Relaxed structures: LaCu4Al8

One point defect at a time was put into LaCu4Al8: La-on-Al antisite (site 2 of 4); Cu vacancy; Al interstitial. The perfect cell has 26 atoms. Its lattice was held, and the atoms relaxed.

LaCu4Al8 (Immm), relaxed in r2SCAN:
{"group": "Immm", "cell": {"a": 5.128, "b": 8.86, "c": 8.86}, "sites": [["Al", "4g", 0, 0.3501, 0], ["Al", "4h", 0, 0.2764, 0.5], ["Al", "4i", 0, 0, 0.3498], ["Al", "4j", 0, 0.5, 0.2765], ["Cu", "8k", 0.25, 0.25, 0.25], ["La", "2a", 0, 0, 0]]}

LaCu4Al8 (Immm), relaxed in PBEsol:
{"group": "Immm", "cell": {"a": 5.119, "b": 8.833, "c": 8.833}, "sites": [["Al", "4g", 0, 0.3486, 0], ["Al", "4h", 0, 0.2778, 0.5], ["Al", "4i", 0, 0, 0.3489], ["Al", "4j", 0, 0.5, 0.2777], ["Cu", "8k", 0.25, 0.25, 0.25], ["La", "2a", 0, 0, 0]]}

A neutral La-on-Al antisite (site 2 of 4) in LaCu4Al8 (Immm), 26-atom cell, relaxed in r2SCAN:
26
Lattice="-4.4302 4.4302 2.5638 -4.4302 -4.4302 2.5638 4.4302 4.4302 7.6913" pbc="T T T"
La -4.43 -4.389 2.564
La -4.43 -1.305 2.564
Al -1.844 0.076 2.576
Al -4.43 1.535 2.564
Al 0.034 1.922 2.69
Cu -6.479 2.229 3.792
Cu -2.181 2.251 3.875
Al -5.748 0.009 5.146
Al -3.09 -0.031 5.125
Al -4.384 2.473 5.121
Al 0 3.079 5.128
Al -2.419 4.404 5.154
Cu -2.232 2.152 6.374
Cu 2.181 2.251 6.38
Cu -2.198 6.582 6.444
Cu -6.466 2.152 6.482
Al -0.034 1.922 7.565
Al -2.011 -0.027 7.665
Al -4.43 1.285 7.691
La -4.43 4.394 7.691
Al -1.34 4.399 7.694
Al 1.318 4.439 7.672
Cu -2.394 2.152 8.901
Cu 2.049 6.659 9.027
Al -2.586 4.506 10.243
Al -4.477 2.472 10.262

A neutral La-on-Al antisite (site 2 of 4) in LaCu4Al8 (Immm), 26-atom cell, relaxed in PBEsol:
26
Lattice="-4.4166 4.4167 2.5596 -4.4166 -4.4167 2.5596 4.4166 4.4167 7.6787" pbc="T T T"
La -4.417 -4.361 2.56
La -4.417 -1.292 2.56
Al -1.835 0.068 2.572
Al -4.417 1.546 2.56
Al 0.036 1.91 2.675
Cu -6.467 2.22 3.788
Cu -2.173 2.242 3.867
Al -5.741 0.002 5.125
Al -3.07 -0.034 5.105
Al -4.37 2.477 5.113
Al 0 3.056 5.119
Al -2.418 4.39 5.145
Cu -2.226 2.144 6.365
Cu 2.173 2.242 6.372
Cu -2.191 6.561 6.433
Cu -6.45 2.144 6.465
Al -0.036 1.91 7.564
Al -1.999 -0.027 7.653
Al -4.417 1.291 7.679
La -4.417 4.382 7.679
Al -1.347 4.383 7.693
Al 1.325 4.419 7.673
Cu -2.383 2.144 8.893
Cu 2.05 6.637 9.009
Al -4.463 2.477 10.244
Al -2.582 4.485 10.226

A neutral Cu vacancy in LaCu4Al8 (Immm), 26-atom cell, relaxed in r2SCAN:
25
Lattice="-4.4302 4.4302 2.5638 -4.4302 -4.4302 2.5638 4.4302 4.4302 7.6913" pbc="T T T"
Cu -2.228 -2.228 1.299
Cu -2.224 2.182 1.289
Al 0.036 2.005 2.534
Al -2.001 -0.055 2.598
La -4.439 4.413 2.579
Cu -2.215 2.215 3.846
Al -5.766 -0.004 5.128
Al -3.094 0.004 5.127
La 0.009 0.017 5.112
Al 0.004 3.106 5.128
Al -2.429 4.485 5.094
Al -4.466 2.425 5.157
Cu -2.202 -2.203 6.392
Cu -2.207 2.248 6.402
Cu 2.215 2.215 6.409
Al -1.986 0.006 7.682
Al -4.418 1.339 7.69
Al 0.004 1.975 7.697
Al -1.332 4.426 7.69
Al 1.332 4.435 7.692
Cu -2.215 2.215 8.973
Al -4.434 2.455 10.249
Al -0.013 3.091 10.256
Al -2.444 4.424 10.264
Al -0.004 5.754 10.254

A neutral Cu vacancy in LaCu4Al8 (Immm), 26-atom cell, relaxed in PBEsol:
25
Lattice="-4.4166 4.4167 2.5596 -4.4166 -4.4167 2.5596 4.4166 4.4167 7.6787" pbc="T T T"
Cu -2.222 -2.223 1.297
Cu -2.216 2.174 1.288
Al 0.035 1.988 2.529
Al -4.42 -1.348 2.566
Al -1.978 -0.057 2.596
La -4.427 4.397 2.573
Cu -2.208 2.208 3.839
Al -5.761 0.004 5.126
Al -3.072 -0.004 5.112
La 0.01 0.019 5.106
Al 0.002 3.088 5.12
Al -2.438 4.474 5.083
Al -4.451 2.429 5.15
Cu -2.194 -2.194 6.382
Cu -2.2 2.243 6.391
Cu 2.208 2.208 6.399
Al -1.974 0.008 7.668
Al -4.413 1.348 7.673
Al 0.004 1.956 7.685
Al -1.338 4.413 7.677
Al 1.338 4.42 7.681
Cu -2.208 2.208 8.959
Al -4.42 2.461 10.232
Al -2.443 4.408 10.249
Al -0.002 5.746 10.237
